Relaxed point defects in ScNa3Ge2Se6 (C2)

Each is one defect in a periodic cell, named by the atoms that it adds and removes. Nearby atoms may have rearranged, and its site needn't be the most stable one. Unless it was free, the lattice is the bulk crystal's, which may come from another functional.

One interstitial Ge atom (Ge9Na12Sc4Se24, charge -1, atomic moments summing to 0.6 μB), loosely relaxed in r2SCAN+rVV10:
49
Lattice="-5.7497 5.9263 7.4848 -5.7497 -5.9263 7.4848 7.8436 5.9263 7.4865" pbc="T T T"
Ge 0.035 -0.002 1.166
Na -1.169 2.043 3.755
Se -3.679 -1.736 5.639
Se -0.075 -0.158 5.695
Se -3.273 2.163 5.746
Se -0.246 4.083 5.828
Ge -2.338 0.079 6.366
Sc 4.594 3.943 7.403
Na 1.103 2.028 7.462
Sc -2.359 4.091 7.601
Ge -2.397 0.083 8.754
Se 2.705 3.864 9.117
Ge 1.253 5.76 9.103
Se -1.928 6.118 9.134
Se -4.828 -3.779 9.199
Se -4.642 3.89 9.177
Se -1.059 -1.861 9.266
Se -4.719 -0.185 9.278
Se 5.612 5.787 9.268
Se -1.269 2.313 9.38
Ge -0.522 4.677 10.527
Na -0.091 7.957 11.114
Na -0.154 0.254 11.214
Na 3.408 2.079 11.19
Na -3.672 -2.114 11.291
Na -3.57 2.059 11.26
Na -6.907 3.788 11.256
Se -9.172 -0.098 13.053
Se 1.154 2.106 13.093
Se 0.961 5.763 13.123
Se -2.208 8.025 13.124
Se 0.909 10.031 13.054
Se -2.494 -0.178 13.23
Se -2.659 4.062 13.218
Se -5.63 2.063 13.339
Ge -1.322 5.914 13.741
Ge -4.749 -0.02 14.152
Na -8.167 2.192 14.759
Na 2.144 7.852 14.801
Na -1.281 1.98 14.899
Sc 2.062 4.002 14.914
Sc -4.676 3.937 15.046
Ge -1.241 5.959 16.112
Se -0.11 7.957 16.645
Se -3.574 2.105 16.741
Se -0.031 4.014 16.672
Se -3.533 5.824 16.789
Na -2.374 3.799 18.671
Ge -3.564 5.991 21.246

One interstitial Ge atom (Ge9Na12Sc4Se24, charge -3, atomic moments summing to 0.7 μB), loosely relaxed in r2SCAN+rVV10:
49
Lattice="-5.7497 5.9263 7.4848 -5.7497 -5.9263 7.4848 7.8436 5.9263 7.4865" pbc="T T T"
Ge 0.018 -0.092 1.713
Na -1.239 2.134 3.762
Ge -0.683 -0.978 4.332
Se -3.491 2.115 5.645
Se -0.204 3.947 5.714
Se -3.991 -1.976 5.78
Ge -2.522 -0.105 5.826
Se 0.719 0.283 5.86
Sc -2.324 3.954 7.366
Na -5.757 1.975 7.52
Sc 4.516 4.05 7.533
Na 1.132 2.224 7.684
Ge -2.272 0.024 8.282
Ge 1.053 6.028 8.316
Se -1.048 -1.828 9.108
Se -1.341 2.054 9.125
Se -4.276 3.887 9.136
Se -4.54 -0.11 9.181
Se 2.303 4.199 9.24
Se -1.18 5.812 9.161
Se 5.371 5.838 9.224
Se -4.763 -3.714 9.299
Na -3.386 -2.062 11.139
Na -3.521 2.054 11.182
Na -0.085 3.834 11.169
Na -0.056 7.976 11.165
Na -6.879 0.274 11.307
Na 3.132 2.069 11.281
Se -5.982 2.734 12.918
Se -2.225 -0.249 13.135
Se -9.26 -0.082 13.211
Se -2.379 3.902 13.206
Se 0.944 5.804 13.176
Se -2.16 8.106 13.18
Ge -4.64 0.132 13.348
Se 0.915 9.962 13.332
Se 0.997 2.012 13.36
Ge -1.329 5.956 13.754
Sc -4.709 4.12 14.778
Na -8.149 2.076 14.936
Na -1.347 1.962 15.034
Sc 1.994 3.924 15.051
Ge -1.388 6.029 16.14
Se -3.774 2.18 16.591
Se -0.107 4.15 16.847
Se -3.611 5.857 16.868
Se -0.354 8.043 16.855
Na -2.626 3.872 18.757
Ge -3.667 5.946 21.667

One interstitial Se atom (Ge8Na12Sc4Se25, charge +2), loosely relaxed in r2SCAN+rVV10:
49
Lattice="-5.7497 5.9263 7.4848 -5.7497 -5.9263 7.4848 7.8436 5.9263 7.4865" pbc="T T T"
Ge -0.017 0.02 1.1
Na -1.23 2.071 3.705
Se -3.694 -1.911 5.668
Se -3.371 2.112 5.71
Se -0.16 4.036 5.653
Se -0.12 0.02 5.968
Ge -2.519 0.001 6.297
Sc -2.21 3.981 7.347
Sc 4.466 3.932 7.461
Na 1.1 2.091 7.629
Ge -2.409 -0.003 8.672
Ge 1.09 5.899 8.681
Se -4.362 4.035 9.042
Se -4.813 -3.849 9.216
Se -1.475 2.096 9.24
Se -1.154 -1.893 9.298
Se -4.694 -0.213 9.285
Se 2.44 4.082 9.301
Se -1.183 5.708 9.311
Se 5.636 5.631 9.388
Na 0.024 3.69 11.104
Na -3.552 -2.168 11.201
Na -3.666 1.817 11.19
Na 3.233 1.946 11.181
Na -0.131 7.934 11.188
Na -7.137 3.565 11.353
Se -4.35 4.954 11.492
Se -2.723 4.117 13.037
Se -9.226 -0.169 13.068
Se -2.402 -0.169 13.113
Se 0.929 5.71 13.059
Se 1.074 2.042 13.185
Se -2.323 8.029 13.176
Se 0.796 9.925 13.172
Se -5.704 2.065 13.315
Ge -1.303 6.008 13.73
Ge -4.656 -0.012 13.806
Sc 2.039 3.922 14.931
Na 2.033 7.811 14.915
Na -8.151 1.938 14.992
Na -1.252 1.768 15.054
Sc -4.84 3.911 15.127
Ge -1.368 5.857 16.11
Se -0.08 3.976 16.647
Se -3.691 2.078 16.708
Se -0.351 7.929 16.664
Se -3.617 5.742 16.806
Na -2.524 3.756 18.698
Ge -3.663 5.883 21.19

One interstitial Se atom (Ge8Na12Sc4Se25, charge +4), loosely relaxed in r2SCAN+rVV10:
49
Lattice="-5.7497 5.9263 7.4848 -5.7497 -5.9263 7.4848 7.8436 5.9263 7.4865" pbc="T T T"
Ge -0.011 -0.069 1.129
Na -1.177 1.877 3.739
Se -0.075 -0.206 5.709
Se -0.292 4.031 5.663
Se -3.663 -1.904 5.759
Se -3.309 2.019 5.8
Ge -2.338 -0.073 6.348
Sc -2.349 3.953 7.443
Sc -5.75 -1.975 7.506
Na 0.993 1.996 7.477
Sc 4.35 3.937 7.546
Na -5.643 1.808 7.586
Ge 1.125 5.925 8.633
Ge -2.48 0.043 8.716
Se -4.795 -3.905 9.167
Se -4.431 4.022 9.194
Se -1.169 5.744 9.204
Se 2.324 4.032 9.262
Se 5.57 5.715 9.255
Se -4.68 -0.26 9.438
Se -1.383 2.026 9.365
Se -1.009 -1.746 9.58
Se -0.156 -0.203 11.238
Na -3.659 2.103 11.225
Na 3.403 2.091 11.225
Na -6.929 3.795 11.226
Na -0.126 3.868 11.216
Na -0.139 7.657 11.221
Na -3.728 -2.328 11.311
Se 0.752 10.102 12.872
Se -9.168 -0.248 13.014
Se 1.125 2.03 13.084
Se -2.462 -0.118 13.16
Se -2.57 4.027 13.189
Se 0.925 5.746 13.215
Se -2.275 8.017 13.245
Se -5.759 2.126 13.283
Ge -4.809 0.008 13.683
Ge -1.358 5.919 13.819
Na -8.209 1.822 14.863
Sc -4.589 3.957 14.911
Na -1.241 1.998 14.984
Ge -1.202 5.928 16.237
Se -3.732 2.099 16.699
Se -0.243 8.042 16.663
Se 0.044 4.03 16.779
Se -3.539 5.809 16.787
Na -2.262 3.612 18.626
Ge -3.529 5.972 21.217

One interstitial Se atom (Ge8Na12Sc4Se25, charge -2), relaxed in r2SCAN+rVV10:
49
Lattice="-5.7497 5.9263 7.4848 -5.7497 -5.9263 7.4848 7.8436 5.9263 7.4865" pbc="T T T"
Ge 0.005 0.035 1.026
Na -1.066 1.985 3.668
Se -3.655 -1.922 5.629
Se -3.298 2.053 5.614
Se -0.168 4.036 5.62
Se -0.125 -0.204 5.663
Ge -2.393 -0.056 6.264
Sc -2.291 3.925 7.329
Na 1.047 1.928 7.474
Sc 4.537 3.89 7.519
Ge -2.402 -0.059 8.635
Ge 1.13 5.887 8.576
Se -4.433 4.031 8.94
Se -4.591 -3.942 9.13
Se -1.394 2.046 9.131
Se -1.152 5.731 9.121
Se 2.373 4.006 9.207
Se -1.276 -2.047 9.251
Se -4.672 -0.203 9.298
Se 5.627 5.825 9.308
Na -3.58 1.78 11.131
Na 3.346 2.082 11.111
Na -6.59 3.82 11.127
Na -3.51 -2.273 11.261
Na -0.421 3.82 11.254
Na -0.233 7.722 11.258
Se -3.242 4.476 11.509
Se -9.239 -0.214 13.043
Se -2.369 -0.192 13.03
Se 1.139 2.101 13.034
Se 0.779 9.962 13.068
Se -5.657 2.083 13.235
Se 0.869 5.703 13.251
Se -2.246 7.925 13.381
Ge -4.628 0.013 13.704
Se -2.511 4.05 13.752
Ge -1.225 6.004 14.437
Na -8.088 1.907 14.791
Na 2.138 7.849 14.783
Na -1.225 1.788 14.918
Sc 2.081 3.908 14.944
Sc -4.794 4.011 15.197
Se 0.105 3.727 16.564
Se -0.015 8.222 16.624
Se -3.726 2.024 16.778
Se -3.87 5.768 16.82
Ge -1.156 5.907 16.918
Na -2.604 3.781 18.676
Ge -3.694 5.93 21.114

One interstitial Se atom (Ge8Na12Sc4Se25, charge -4), loosely relaxed in r2SCAN+rVV10:
49
Lattice="-5.7497 5.9263 7.4848 -5.7497 -5.9263 7.4848 7.8436 5.9263 7.4865" pbc="T T T"
Ge 0.099 -0.068 1.542
Na -1.165 2.132 3.622
Se -3.794 -2.076 5.66
Ge -2.088 -0.123 5.662
Se -3.294 2.096 5.657
Se -0.203 4.051 5.675
Se 0.361 -0.045 6.602
Sc -2.394 3.851 7.401
Sc 4.471 3.956 7.452
Na 1.075 2.253 7.673
Ge -2.356 -0.057 8.216
Ge 1.029 5.874 8.735
Se -4.507 3.681 8.78
Se -4.738 -3.662 8.979
Se -4.647 -0.106 9.106
Se 5.443 5.696 9.139
Se -1.391 1.997 9.186
Se -1.173 -1.958 9.268
Se 2.337 4.016 9.344
Se -1.257 5.725 9.329
Na -3.664 2.13 11.022
Na -3.565 -2.106 11.058
Na -0.265 3.645 11.233
Na -7.149 3.666 11.212
Na -0.231 7.985 11.229
Na 3.181 1.909 11.321
Se -5.218 5.777 11.355
Se 0.792 5.752 13.008
Se -2.474 -0.177 13.117
Se -9.246 -0.112 13.207
Se 0.959 1.969 13.24
Se -2.374 8.004 13.204
Se 0.779 9.992 13.207
Se -5.675 2.108 13.273
Se -2.552 3.836 13.28
Ge -4.719 0.009 13.824
Ge -1.463 5.864 13.766
Na 2.043 7.745 14.68
Sc 2.105 3.955 14.803
Na -8.118 1.986 14.934
Na -1.309 1.912 15.032
Sc -4.684 3.868 15.236
Ge -1.35 5.866 16.157
Se -0.025 4.011 16.671
Se -0.347 7.959 16.662
Se -3.663 1.951 16.923
Se -3.508 5.689 17.065
Na -2.474 3.8 18.892
Ge -3.667 5.929 21.529

One interstitial Se atom (Ge8Na12Sc4Se25, charge +1, atomic moments summing to 0.6 μB), relaxed in r2SCAN+rVV10:
49
Lattice="-5.7497 5.9263 7.4848 -5.7497 -5.9263 7.4848 7.8436 5.9263 7.4865" pbc="T T T"
Ge -0.105 0.096 1.012
Na -1.178 1.985 3.739
Se -0.208 4.039 5.643
Se -3.683 -1.899 5.697
Se -3.368 2.077 5.702
Se -0.135 -0.126 5.766
Ge -2.444 -0.012 6.312
Sc -2.284 3.98 7.317
Sc 4.429 3.933 7.485
Na 1.022 1.996 7.569
Ge -2.404 0.006 8.675
Ge 1.055 5.887 8.683
Se -4.55 4.051 8.857
Se -4.801 -3.857 9.197
Se -1.498 2.13 9.216
Se -1.112 -1.857 9.309
Se -4.681 -0.211 9.301
Se 2.358 4.03 9.278
Se -1.229 5.722 9.283
Se 5.567 5.714 9.34
Na -3.535 -2.182 11.217
Na 3.258 2.044 11.213
Na -0.16 3.749 11.16
Se -3.911 4.571 11.203
Na -0.194 7.911 11.212
Na -3.619 1.751 11.258
Na -6.949 3.727 11.326
Se -9.272 -0.15 13.04
Se -2.434 -0.189 13.146
Se 1.047 2.111 13.128
Se 0.935 5.729 13.092
Se -2.333 7.988 13.234
Se 0.756 9.943 13.161
Se -5.71 2.069 13.321
Se -2.567 4.032 13.375
Ge -4.702 -0.014 13.813
Ge -1.28 5.98 13.856
Sc 2.055 3.94 14.934
Na 2.009 7.786 14.888
Na -1.301 1.879 15.042
Na -8.137 1.959 14.979
Sc -4.778 3.943 15.093
Ge -1.304 5.925 16.22
Se -0.023 4.018 16.728
Se -3.751 2.058 16.752
Se -0.311 8.017 16.753
Se -3.582 5.755 16.855
Na -2.49 3.726 18.69
Ge -3.726 5.941 21.113

One interstitial Se atom (Ge8Na12Sc4Se25, charge +3, atomic moments summing to 0.7 μB), loosely relaxed in r2SCAN+rVV10:
49
Lattice="-5.7497 5.9263 7.4848 -5.7497 -5.9263 7.4848 7.8436 5.9263 7.4865" pbc="T T T"
Ge -0.029 -0.072 1.15
Na -1.176 1.926 3.741
Se -0.058 -0.19 5.693
Se -0.321 4.032 5.711
Se -3.616 -1.94 5.756
Se -3.315 2.014 5.794
Ge -2.322 -0.075 6.328
Sc -5.735 -1.986 7.474
Na -5.667 1.801 7.547
Na 1.023 1.978 7.478
Sc -2.361 3.944 7.485
Sc 4.299 3.959 7.543
Ge -2.463 0.047 8.698
Ge 1.034 5.927 8.675
Se -4.785 -3.912 9.177
Se -4.488 3.981 9.192
Se -1.393 2.045 9.345
Se 2.287 4.036 9.279
Se -1.248 5.74 9.31
Se 5.551 5.734 9.273
Se -4.667 -0.264 9.406
Se -0.966 -1.725 9.538
Se -0.137 -0.208 11.226
Na 3.385 2.055 11.183
Na -6.925 3.773 11.226
Na -0.123 3.832 11.223
Na -0.132 7.697 11.224
Na -3.733 -2.283 11.34
Na -3.637 2.069 11.264
Se 0.712 10.124 12.907
Se -9.179 -0.255 13.047
Se 1.141 2.045 13.105
Se 0.997 5.741 13.132
Se -2.551 -0.146 13.185
Se -2.541 4.035 13.167
Se -2.256 8.015 13.219
Se -5.759 2.142 13.305
Ge -4.844 0.012 13.781
Ge -1.281 5.924 13.772
Na -8.182 1.81 14.9
Sc -4.547 3.965 14.909
Na -1.275 1.982 14.971
Ge -1.162 5.935 16.148
Se -0.243 8.063 16.634
Se -3.751 2.093 16.721
Se 0.068 4.03 16.734
Se -3.452 5.778 16.753
Na -2.261 3.649 18.601
Ge -3.543 5.972 21.237

One interstitial Se atom (Ge8Na12Sc4Se25, charge -3, atomic moments summing to 0.7 μB), loosely relaxed in r2SCAN+rVV10:
49
Lattice="-5.7497 5.9263 7.4848 -5.7497 -5.9263 7.4848 7.8436 5.9263 7.4865" pbc="T T T"
Ge 0.056 -0.055 1.488
Na -1.16 1.941 3.717
Se -3.822 -2.11 5.745
Ge -2.283 -0.087 5.68
Se -3.419 2.14 5.692
Se -0.186 4.037 5.651
Se 0.346 -0.009 6.32
Sc -2.358 3.883 7.359
Sc 4.469 3.964 7.457
Na 1.126 2.199 7.644
Ge -2.359 -0.036 8.193
Ge 1.021 5.888 8.72
Se -4.471 3.737 8.788
Se -4.803 -3.702 9.134
Se -4.605 -0.122 9.106
Se -1.368 1.995 9.112
Se -1.14 -1.898 9.187
Se 5.467 5.703 9.22
Se 2.349 4.04 9.331
Se -1.256 5.716 9.338
Na -3.66 2.206 11.048
Na -3.515 -2.059 11.092
Na -0.229 3.636 11.212
Na -0.206 8.009 11.212
Na 3.146 1.922 11.301
Na -7.279 3.666 11.304
Se -4.998 5.384 11.353
Se 0.841 5.735 13.03
Se -2.46 -0.155 13.139
Se -9.256 -0.086 13.186
Se -2.33 8.008 13.195
Se 0.785 10.006 13.213
Se 0.947 1.986 13.269
Se -5.688 2.089 13.261
Se -2.492 3.826 13.314
Ge -4.719 0.003 13.816
Ge -1.409 5.87 13.769
Na 1.99 7.764 14.753
Sc 2.06 3.949 14.875
Na -8.137 1.964 15.001
Na -1.296 1.912 15.089
Sc -4.666 3.902 15.12
Ge -1.339 5.878 16.157
Se -0.352 7.976 16.681
Se -0.026 4.035 16.76
Se -3.699 1.999 16.862
Se -3.549 5.73 16.961
Na -2.471 3.836 18.818
Ge -3.67 5.941 21.493

Na in place of one Sc atom (Ge8Na13Sc3Se24, charge -1, atomic moments summing to 0.6 μB), loosely relaxed in r2SCAN+rVV10:
48
Lattice="-5.7497 5.9263 7.4848 -5.7497 -5.9263 7.4848 7.8436 5.9263 7.4865" pbc="T T T"
Ge 0.06 -0.019 1.216
Na -1.123 1.982 3.748
Se -3.521 -1.909 5.518
Se -0.057 -0.163 5.684
Se -3.306 2.048 5.717
Se -0.255 4.054 5.694
Ge -2.362 -0.069 6.279
Na -5.739 -1.968 7.484
Na 1.043 1.983 7.483
Sc -2.353 3.927 7.465
Sc 4.45 3.927 7.496
Ge -2.389 -0.003 8.682
Ge 1.033 5.912 8.664
Se -1.062 -1.884 9.234
Se -1.32 2.078 9.175
Se -4.493 3.923 9.157
Se 2.348 4.054 9.264
Se 5.614 5.731 9.314
Se -1.251 5.751 9.272
Se -4.655 -3.999 9.373
Se -4.552 -0.067 9.523
Na -3.454 2.047 11.238
Na 3.219 1.984 11.219
Na -6.908 3.732 11.223
Na -0.131 3.78 11.194
Na -0.203 7.973 11.214
Na -3.522 -2.146 11.25
Se 0.894 5.86 12.929
Se -9.272 -0.191 13.138
Se 0.998 1.935 13.086
Se -2.406 -0.173 13.179
Se -5.661 2.071 13.219
Se -2.592 4.039 13.215
Se -2.346 8.002 13.276
Se 0.836 9.852 13.285
Ge -4.691 -0.015 13.782
Ge -1.271 5.925 13.759
Na -8.15 2.012 14.925
Na -1.255 2.016 15.02
Sc -4.707 3.964 14.965
Na 2.093 7.73 14.969
Ge -1.3 5.859 16.167
Se -3.751 2.074 16.717
Se -0.354 7.973 16.728
Se -3.603 5.762 16.763
Se -0.128 4.029 16.93
Na -2.496 3.738 18.711
Ge -3.719 5.91 21.233

Na in place of one Ge atom (Ge7Na13Sc4Se24, charge +1), loosely relaxed in r2SCAN+rVV10:
48
Lattice="-5.7497 5.9263 7.4848 -5.7497 -5.9263 7.4848 7.8436 5.9263 7.4865" pbc="T T T"
Na -1.235 1.827 3.474
Se -3.338 2.111 5.56
Se -0.22 4.032 5.594
Se -3.7 -1.899 5.711
Se -0.169 -0.182 5.661
Ge -2.468 0.024 6.233
Sc -2.32 4.096 7.175
Sc 4.468 3.876 7.334
Na 1.117 2.011 7.364
Sc -5.752 -2.148 7.673
Ge -2.591 -0.016 8.607
Se 6.179 5.508 8.749
Ge 1.12 5.908 8.681
Se -4.765 -3.916 9.193
Se -3.984 3.543 9.18
Se 2.435 4.044 9.25
Se -1.07 -1.649 9.328
Se -4.802 -0.129 9.32
Se -1.908 2.306 9.27
Se -1.177 5.719 9.252
Na -3.637 5.992 10.987
Na -3.637 -2.141 11.095
Na -0.113 3.719 11.203
Na -0.099 7.893 11.196
Na 3.176 1.932 11.301
Na -7.097 3.668 11.272
Na -3.706 1.792 11.448
Se -2.456 -0.206 13.091
Se -2.694 4.027 13.143
Se 0.952 5.638 13.079
Se -2.31 7.902 13.073
Se 0.757 9.932 13.074
Se -5.799 2.044 13.311
Se 1.003 2.051 13.336
Se -9.605 -0.083 13.504
Ge -1.284 5.845 13.742
Ge -4.713 -0.035 13.803
Ge 1.666 -0.051 14.204
Na 2.053 7.825 14.802
Na -1.353 1.935 15.014
Sc -4.77 3.971 14.977
Na -8.151 2.068 15.107
Ge -1.335 5.901 16.111
Se -0.342 7.984 16.644
Se -3.741 2.115 16.719
Se -3.625 5.798 16.744
Se -0.098 4.036 16.811
Na -2.585 3.921 18.76

Na in place of one Ge atom (Ge7Na13Sc4Se24, charge +3), loosely relaxed in r2SCAN+rVV10:
48
Lattice="-5.7497 5.9263 7.4848 -5.7497 -5.9263 7.4848 7.8436 5.9263 7.4865" pbc="T T T"
Se -0.239 -0.128 1.326
Na -1.232 2.18 3.809
Se -0.217 -0.201 5.609
Se -3.756 -1.935 5.688
Se -3.441 2.066 5.65
Se -0.213 4.038 5.681
Ge -2.501 -0.022 6.248
Sc 4.171 3.721 7.226
Sc -2.341 3.966 7.279
Na 0.894 1.959 7.572
Ge -2.479 -0.036 8.617
Ge 1.045 5.93 8.694
Se -4.382 4.018 9.148
Se -4.915 -3.929 9.213
Se -1.735 2.164 9.223
Se -1.1 -1.812 9.284
Se -4.732 -0.362 9.303
Se 2.444 4.117 9.26
Se -1.252 5.689 9.258
Na -0.162 3.642 11.149
Na -3.493 -2.077 11.237
Na 3.135 1.986 11.202
Na -3.613 5.909 11.201
Na -0.156 7.964 11.215
Na -3.716 1.845 11.259
Na -7.174 3.592 11.335
Se 0.881 5.679 13.045
Se -2.468 7.825 13.077
Se -2.45 -0.157 13.156
Se -9.385 -0.124 13.194
Se -5.754 2.06 13.246
Se -2.692 3.968 13.165
Se 0.95 1.984 13.318
Se 0.747 9.868 13.346
Ge -4.732 0.009 13.82
Ge -1.349 5.799 13.784
Sc 1.968 3.959 14.881
Na -8.128 2.01 15.005
Na -1.473 2.02 14.983
Sc -4.806 3.954 14.978
Na 2.049 7.764 14.958
Ge -1.394 5.928 16.147
Se -0.41 8.044 16.601
Se -3.798 2.111 16.742
Se -0.075 4.062 16.727
Se -3.657 5.76 16.796
Na -2.536 3.793 18.679
Ge -3.794 5.867 21.304

Na in place of one Ge atom (Ge7Na13Sc4Se24, charge -1), loosely relaxed in r2SCAN+rVV10:
48
Lattice="-5.7497 5.9263 7.4848 -5.7497 -5.9263 7.4848 7.8436 5.9263 7.4865" pbc="T T T"
Na -1.217 1.958 3.596
Se -0.148 -0.216 5.616
Se -3.702 -1.916 5.71
Se -3.353 2.065 5.687
Se -0.427 4.061 5.694
Ge -2.439 -0.031 6.274
Sc 4.398 3.928 7.312
Na 1.025 2.006 7.387
Sc -5.692 -2.093 7.664
Sc -2.525 3.879 7.685
Ge -2.352 -0.019 8.648
Ge 1.07 5.895 8.62
Se 5.912 5.69 8.688
Se -4.805 -3.88 9.208
Se -1.086 -1.935 9.215
Se -1.211 1.965 9.223
Se 2.423 4.069 9.225
Se -4.631 -0.079 9.289
Se -4.463 3.865 9.252
Se -1.184 5.701 9.365
Na -6.756 3.806 10.932
Na -3.727 5.99 10.99
Na -3.699 -2.116 11.098
Na -3.523 1.981 11.121
Na -0.091 7.903 11.205
Na 3.236 1.897 11.326
Na -0.115 3.678 11.262
Se -2.555 -0.214 13.035
Se -2.656 4.021 13.132
Se 0.955 5.705 13.108
Se -2.358 7.906 13.063
Se 0.728 9.961 13.113
Se -5.766 2.076 13.186
Se 1.08 2.06 13.329
Se -9.601 -0.212 13.579
Ge -4.824 -0.039 13.727
Ge -1.294 5.871 13.738
Ge 1.689 -0.043 14.292
Na -1.36 1.964 14.914
Sc -4.771 3.923 14.948
Na 2.06 7.924 14.936
Na -8.186 1.94 15.016
Ge -1.349 5.902 16.106
Se -3.72 2.075 16.68
Se -3.621 5.746 16.74
Se -0.423 8.009 16.651
Se -0.079 4.043 16.763
Na -2.585 3.874 18.809

Na in place of one Ge atom (Ge7Na13Sc4Se24, charge -3), relaxed in r2SCAN+rVV10:
48
Lattice="-5.7497 5.9263 7.4848 -5.7497 -5.9263 7.4848 7.8436 5.9263 7.4865" pbc="T T T"
Na -1.325 1.816 3.425
Se -3.682 -1.916 5.63
Se -0.13 -0.233 5.618
Se -3.331 2.068 5.609
Se -0.228 3.938 5.656
Ge -2.441 -0.028 6.232
Na 1.015 1.939 7.422
Sc 4.481 4.02 7.436
Sc -2.478 3.984 7.458
Ge -2.368 0.013 8.609
Ge 1.054 5.851 8.639
Se -4.793 -3.867 9.147
Se -4.491 3.986 9.11
Se 5.478 5.716 9.07
Se -1.107 -1.929 9.157
Se -4.642 -0.074 9.236
Se -1.282 2.014 9.19
Se 2.24 3.919 9.222
Se -1.219 5.72 9.318
Na -6.856 3.852 10.95
Na -3.571 2.045 11.049
Na -3.697 6.036 10.965
Na -3.726 -2.09 11.092
Na 0.003 3.656 11.287
Na -0.102 8.089 11.317
Na 3.226 1.747 11.437
Se -2.501 -0.185 13.034
Se -2.628 4.02 13.124
Se 0.941 5.821 13.071
Se -2.437 7.909 13.078
Se -5.722 2.047 13.15
Se -9.241 -0.222 13.328
Se 1.099 2.05 13.345
Se 0.742 9.959 13.324
Ge -4.761 -0.077 13.731
Ge -1.309 5.925 13.719
Na -8.189 1.921 14.929
Na -1.294 1.923 14.906
Sc -4.751 3.875 14.923
Na 2.031 7.927 14.933
Ge 2.012 11.776 14.9
Sc 2.077 3.793 14.955
Ge -1.337 5.888 16.097
Se -3.746 2.055 16.695
Se -0.056 4.035 16.711
Se -3.623 5.689 16.715
Se -0.458 7.977 16.741
Na -2.753 3.942 18.954

Na in place of one Ge atom (Ge7Na13Sc4Se24, charge +2, atomic moments summing to 0.6 μB), loosely relaxed in r2SCAN+rVV10:
48
Lattice="-5.7497 5.9263 7.4848 -5.7497 -5.9263 7.4848 7.8436 5.9263 7.4865" pbc="T T T"
Se -0.428 -0.45 1.393
Na -1.159 2.143 3.75
Se -0.212 -0.219 5.609
Se -3.392 2.08 5.623
Se -3.766 -1.917 5.708
Se -0.25 4.052 5.678
Ge -2.493 -0.015 6.248
Sc 4.251 3.737 7.198
Sc -2.351 3.955 7.331
Na 0.93 1.984 7.533
Sc -5.808 -2.002 7.576
Ge -2.46 0.01 8.619
Ge 1.075 5.913 8.686
Se -4.44 3.857 9.144
Se -4.823 -3.8 9.242
Se -1.613 2.159 9.225
Se 2.492 4.115 9.246
Se -1.122 -1.813 9.269
Se -4.72 -0.145 9.303
Se -1.219 5.676 9.284
Na -3.686 5.992 11.051
Na -3.559 -2.038 11.16
Na -0.133 3.631 11.205
Na -0.162 7.909 11.176
Na -3.665 1.885 11.269
Na 3.125 1.954 11.255
Na -7.194 3.571 11.333
Se -2.46 -0.16 13.135
Se -2.731 4.018 13.128
Se 0.892 5.637 13.065
Se -2.448 7.852 13.051
Se 0.721 9.891 13.183
Se -9.425 -0.152 13.299
Se -5.757 2.057 13.256
Se 0.982 1.981 13.422
Ge -4.737 -0.001 13.812
Ge -1.343 5.815 13.752
Na 2.022 7.776 14.849
Na -1.478 2.068 14.944
Na -8.169 2.002 15.029
Sc -4.822 3.958 14.982
Ge -1.408 5.927 16.117
Se -0.415 8.034 16.589
Se -3.781 2.109 16.727
Se -0.106 4.084 16.772
Se -3.67 5.774 16.778
Na -2.56 3.826 18.707
Ge -3.838 5.824 21.446

Na in place of one Ge atom (Ge7Na13Sc4Se24, charge -2, atomic moments summing to 0.7 μB), relaxed in r2SCAN+rVV10:
48
Lattice="-5.7497 5.9263 7.4848 -5.7497 -5.9263 7.4848 7.8436 5.9263 7.4865" pbc="T T T"
Na -1.336 1.846 3.449
Se -3.691 -1.908 5.641
Se -0.132 -0.221 5.616
Se -3.34 2.068 5.627
Se -0.279 3.976 5.651
Ge -2.437 -0.025 6.239
Na 1.014 1.971 7.431
Sc 4.465 3.999 7.41
Sc -2.46 3.966 7.47
Ge -2.367 -0.003 8.616
Ge 1.059 5.865 8.637
Se -4.563 4.038 9.048
Se 5.607 5.74 8.979
Se -4.823 -3.941 9.099
Se -1.1 -1.928 9.176
Se -1.325 2.031 9.2
Se 2.301 3.969 9.233
Se -4.641 -0.118 9.25
Se -1.212 5.704 9.319
Na -3.613 2.052 11.031
Na -6.872 3.854 10.958
Na -3.688 6.018 10.98
Na -3.734 -2.142 11.089
Na 0.015 3.608 11.29
Na -0.066 8.102 11.333
Na 3.241 1.771 11.418
Se -2.506 -0.203 13.026
Se -2.638 4.018 13.108
Se 0.937 5.767 13.066
Se -2.399 7.925 13.077
Se -5.722 2.053 13.151
Se -9.358 -0.19 13.411
Se 1.126 1.969 13.394
Se 0.815 9.995 13.372
Ge -4.762 -0.065 13.73
Ge -1.315 5.908 13.716
Na -8.163 1.945 14.939
Na -1.323 1.937 14.891
Sc -4.755 3.893 14.925
Na 2.034 7.873 14.932
Ge 2.014 11.775 14.892
Sc 2.073 3.811 14.965
Ge -1.347 5.892 16.092
Se -3.746 2.064 16.692
Se -0.063 4.038 16.708
Se -3.628 5.705 16.72
Se -0.449 7.98 16.717
Na -2.723 3.939 18.93
